Relaxed surfaces of RbSn2As2 (R-3m)

Miller indices refer to the conventional cell with roughly a = 4.1 Å, c = 30.5 Å. A slab's termination, or an adsorbate's site, needn't be the most stable one. Unless it was free, the lattice is the bulk crystal's, which may come from another functional.

A (01-15) slab (10 As, 5 Rb and 10 Sn atoms), relaxed in r2SCAN+rVV10:
25
Lattice="4.0733 0 0 2.0366 11.7078 0 0 0 28.6063" pbc="T T F"
As 2.037 3.729 7.752
Rb 4.073 6.606 7.787
Sn 4.073 2.247 8.444
As 2.037 9.315 8.499
Sn 4.073 11.067 8.594
As 4.073 1.92 11.106
Rb 2.037 4.673 11.133
Sn 2.037 9.096 11.202
Sn 2.037 0.204 11.434
As 4.073 7.368 11.466
As 2.037 0.054 14.089
Sn 4.073 7.385 14.166
Rb 4.073 2.851 14.303
Sn 2.037 10.024 14.44
As 2.037 5.648 14.517
As 2.037 10.041 17.14
Sn 2.037 5.498 17.172
Sn 4.073 8.314 17.404
Rb 2.037 1.028 17.473
As 4.073 3.782 17.5
Sn 2.037 6.343 20.013
As 4.073 8.094 20.107
Sn 4.073 3.455 20.162
Rb 2.037 10.803 20.819
As 2.037 1.972 20.854

A (0 1 -1 11) slab (12 As, 6 Rb and 12 Sn atoms), relaxed in r2SCAN+rVV10:
30
Lattice="4.0733 0 0 2.0366 16.4258 0 0 0 29.9259" pbc="T T F"
As 2.037 5.822 7.988
Sn 4.073 4.364 8.532
Rb 4.073 8.489 9.269
Sn 2.037 0.927 9.91
As 4.073 2.693 10.482
As 2.037 10.684 10.849
Sn 4.073 12.224 11.627
Rb 2.037 5.357 11.706
Sn 2.037 14.765 12.338
As 2.037 0.105 12.523
As 4.073 7.825 12.902
Sn 2.037 9.552 13.347
Rb 4.073 2.496 13.919
Sn 4.073 12.047 14.609
As 2.037 13.785 14.851
As 2.037 4.937 15.075
Sn 4.073 6.675 15.316
Rb 4.073 16.226 16.007
Sn 2.037 9.17 16.579
As 4.073 10.897 17.024
As 4.073 2.191 17.403
Sn 2.037 3.957 17.588
Rb 2.037 13.365 18.22
Sn 4.073 6.498 18.299
As 2.037 8.038 19.077
As 4.073 16.029 19.444
Sn 4.073 1.369 20.016
Rb 4.073 10.233 20.657
Sn 4.073 14.358 21.394
As 2.037 12.9 21.938

A (10-17) slab (24 As, 12 Rb and 24 Sn atoms), relaxed in r2SCAN+rVV10 with the first 26 atoms held:
60
Lattice="8.1466 0 0 -2.0366 13.0482 0 0 0 31.3288" pbc="T T F"
Sn 2.037 2.648 12.43
Sn 6.11 2.648 12.43
As 2.037 5.154 13.424
As 6.11 5.154 13.424
Rb 2.037 8.598 13.655
Rb 6.11 8.598 13.655
As 2.037 12.042 13.886
As 6.11 12.042 13.886
Sn 0 1.499 14.88
Sn 4.073 1.499 14.88
Sn 0 4.874 15.167
Sn 4.073 4.874 15.167
As 0 7.379 16.161
As 4.073 7.379 16.161
Rb 0 10.823 16.392
Rb 4.073 10.823 16.392
As 2.037 1.219 16.623
As 6.11 1.219 16.623
Sn 2.037 3.724 17.617
Sn 6.11 3.724 17.617
Sn 2.037 7.099 17.904
Sn 6.11 7.099 17.904
As 2.037 9.604 18.899
As 6.11 9.604 18.899
Rb 0 0 19.129
Rb 4.073 0 19.129
Rb 2.079 2.534 7.614
As 6.835 0.576 7.715
As 0.918 8.027 7.903
Rb 6.355 4.066 8.048
As 6.734 7.986 8.255
As 0.971 12.435 8.369
Sn 1.606 10.056 9.485
Sn 0.51 0.078 9.622
Sn 5.033 0.599 9.598
Sn 6.122 10.148 9.666
As 0.134 2.687 10.594
As 4.144 2.93 10.56
Rb 4.03 6.339 10.698
Rb 0.051 6.19 10.934
As 3.834 9.799 10.983
As -0.097 9.81 11.447
Sn 4.024 12.301 12.13
Sn -0.018 12.392 12.22
As 4.075 3.349 19.391
As -0.001 3.471 19.429
Sn 4.067 5.875 20.225
Sn 0.005 6.037 20.326
Sn 4.073 9.624 20.502
Sn 0 9.322 20.703
As 0 11.819 21.771
As 4.075 11.914 21.872
Rb 2.041 2.44 22.054
Rb 6.105 2.496 22.068
As 2.061 5.822 22.09
As 6.083 5.842 22.08
Sn 2.616 8.276 22.795
Sn 5.514 8.285 22.8
Sn 1.993 11.189 23.505
Sn 6.155 11.191 23.507

A (2 1 -3 10) slab (18 As, 9 Rb and 18 Sn atoms), relaxed in r2SCAN+rVV10 with the first 15 atoms held:
45
Lattice="10.7769 0 0 1.5396 11.0571 0 0 0 26.0703" pbc="T T F"
As 8.468 2.135 11.613
Sn 6.928 6.287 11.731
Rb 5.388 10.521 11.814
Sn 2.309 3.698 11.897
As 11.547 7.85 12.016
As 4.619 2.671 12.833
Rb 0 0 13.035
Sn 3.079 6.823 12.952
Sn 9.237 4.234 13.118
As 7.698 8.386 13.237
As 0.77 3.207 14.054
Sn 10.007 7.359 14.173
Rb 6.928 0.536 14.256
Sn 5.388 4.77 14.339
As 3.849 8.922 14.458
As 7.745 2.446 7.743
Rb 6.106 8.521 7.651
Sn 3.331 2.577 8.144
As 1.398 6.186 8.122
Sn 6.659 4.831 8.405
As 5.785 1.322 8.865
Rb 2.169 9.339 9.14
Sn 3.381 5.241 9.496
As 8.305 6.752 9.466
Sn 9.96 2.944 9.594
As 1.621 1.67 10.131
Sn 10.692 5.854 10.262
Rb 9.224 9.922 10.399
As 4.591 7.305 10.721
Sn 6.191 3.167 10.778
As 7.725 3.752 15.35
Sn 6.126 7.89 15.292
Rb 3.092 1.135 15.672
Sn 1.624 5.203 15.808
As 10.695 9.387 15.94
Sn 2.356 8.113 16.476
As 4.011 4.306 16.604
Sn 8.935 5.816 16.574
Rb 10.147 1.718 16.93
As 6.531 9.735 17.206
Sn 5.657 6.226 17.665
As 10.919 4.872 17.948
Sn 8.985 8.48 17.927
As 4.572 8.611 18.327
Rb 6.21 2.536 18.419

A (21-37) slab (18 As, 9 Rb and 18 Sn atoms), relaxed in r2SCAN+rVV10:
45
Lattice="10.7769 0 0 -5.3884 10.5918 0 0 0 27.2366" pbc="T T F"
Rb -2.235 7.557 7.532
As 6.766 2.478 8.319
As 4.608 7.284 8.334
Sn 0.082 4.727 8.809
Sn 2.908 4.101 9.377
Rb 5.297 10.571 9.428
As 0.515 7.316 9.583
As 4.887 2.353 9.81
Sn 8.19 4.091 9.775
Sn 6.331 6.31 9.972
Sn 3.04 6.844 10.48
Rb 1.497 10.4 10.535
As 0.886 3.149 10.942
As -3.126 8.302 11.1
Sn 5.301 4.25 11.78
Sn -0.823 7.116 11.907
Rb 3.075 0.791 12.276
As 7.702 3.24 12.282
As 3.889 8.708 12.26
Sn 1.454 4.983 12.846
Sn 6.187 7.673 13.327
As 0.153 9.144 13.409
Rb 10.007 1.175 13.618
As 3.696 3.798 13.828
Sn -2.338 5.268 13.91
Sn 2.395 7.959 14.391
Rb 6.163 1.558 14.96
As -0.04 4.234 14.976
As -3.853 9.702 14.955
Sn 4.672 5.825 15.33
Sn -1.452 8.692 15.456
As 6.975 4.639 16.136
As 2.963 9.792 16.294
Rb 2.352 2.542 16.702
Sn 0.809 6.098 16.756
Sn -2.482 6.632 17.264
As -1.038 10.589 17.427
Sn -4.341 8.851 17.461
As 3.334 5.626 17.654
Rb 9.328 2.371 17.809
Sn 0.941 8.841 17.86
Sn 3.767 8.214 18.428
As -0.759 5.658 18.903
As -2.917 10.464 18.918
Rb 6.084 5.384 19.704

A (01-18) slab (12 As, 6 Rb and 12 Sn atoms), relaxed in r2SCAN+rVV10:
30
Lattice="4.0733 0 0 0 13.8201 0 0 0 30.6081" pbc="T T F"
As 2.037 6.61 7.756
Sn 0 5.131 8.265
Rb 0 9.357 8.496
As 2.037 11.761 9.707
Sn 0 13.382 10.241
Sn 2.037 2.15 10.519
As 0 3.953 10.613
Rb 2.037 6.695 11.38
As 0 9.252 12.196
Sn 2.037 11.016 12.351
As 2.037 1.635 13.171
Sn 0 13.687 13.189
Rb 0 4.272 14.024
Sn 0 8.706 14.842
As 2.037 6.92 14.862
As 0 12.93 15.746
Sn 2.037 11.145 15.766
Rb 2.037 1.759 16.584
As 0 4.396 17.437
Sn 2.037 6.164 17.419
Sn 0 8.834 18.257
As 2.037 10.599 18.412
Rb 0 13.156 19.228
As 2.037 2.078 19.995
Sn 0 3.881 20.089
Sn 2.037 6.469 20.367
As 0 8.09 20.901
Rb 2.037 10.493 22.112
Sn 2.037 0.899 22.343
As 0 13.241 22.852

A (0 1 -1 17) slab (14 As, 7 Rb and 14 Sn atoms), relaxed in r2SCAN+rVV10 with the first 13 atoms held:
35
Lattice="4.0733 0 0 2.0366 22.4073 0 0 0 27.0082" pbc="T T F"
As 4.073 20.595 11.781
Rb 2.037 3.526 11.91
As 2.037 8.863 12.039
Sn 4.073 10.507 12.683
Sn 4.073 15.805 12.732
As 2.037 17.449 13.375
Rb 4.073 0.379 13.504
As 4.073 5.717 13.633
Sn 2.037 7.36 14.276
Sn 2.037 12.658 14.326
As 4.073 14.302 14.969
Rb 4.073 19.639 15.098
As 2.037 2.57 15.227
Rb 2.037 11.978 7.748
As 2.037 4.692 8.362
Sn 4.073 3.137 8.545
As 2.037 15.105 8.849
Sn 4.073 21.923 9.376
Sn 4.073 16.499 9.865
As 4.073 1.171 10.212
Rb 4.073 6.938 10.203
As 4.073 11.88 10.386
Sn 2.037 13.538 11.1
Sn 2.037 18.929 11.149
Sn 4.073 4.236 15.859
Sn 4.073 9.627 15.909
As 2.037 11.285 16.622
Rb 2.037 16.227 16.805
As 2.037 21.994 16.796
Sn 2.037 6.666 17.143
Sn 2.037 1.243 17.632
As 4.073 8.06 18.159
Sn 2.037 20.028 18.463
As 4.073 18.473 18.647
Rb 4.073 11.187 19.261

A (12-32) slab (16 As, 8 Rb and 16 Sn atoms), relaxed in r2SCAN+rVV10 with the first 16 atoms held:
40
Lattice="10.7769 0 0 -4.6187 10.1636 0 0 0 26.1979" pbc="T T F"
As -3.079 7.258 11.05
Sn -0.77 5.907 11.377
Sn 1.54 3.44 11.607
As 3.849 2.09 11.935
Rb 1.54 9.697 12.156
As 3.849 7.141 12.378
Sn 6.158 5.791 12.706
Sn 8.468 3.324 12.935
As 0 1.973 13.263
Rb -2.309 9.581 13.484
As 0 7.024 13.706
Sn 2.309 5.674 14.034
Sn 4.619 3.207 14.263
As 6.928 1.856 14.591
Rb 4.619 9.464 14.813
As 6.928 6.908 15.034
Rb 2.427 9.855 7.787
As 4.741 7.553 8.261
As 3.123 4.026 8.537
Sn 6.622 5.927 9.012
As 1.151 2.66 9.112
Rb -1.703 9.823 9.064
Sn -1.395 4.037 9.222
As 0.615 7.41 9.576
Sn 2.991 6.404 9.88
As 7.696 2.226 10.411
Sn 5.342 3.597 10.359
Rb 5.484 9.952 10.661
Sn -1.525 5.625 15.42
Sn 0.735 2.852 15.67
As 3.189 1.773 16.093
Sn 5.238 5.284 16.274
As 3.099 6.856 16.324
Sn 8.059 3.191 16.685
Rb 1.154 9.625 17.003
As 10.001 1.563 17.367
Sn 1.317 5.165 17.431
As -0.743 6.667 17.734
Rb -3.212 9.103 17.901
Sn 3.682 3.44 18.11
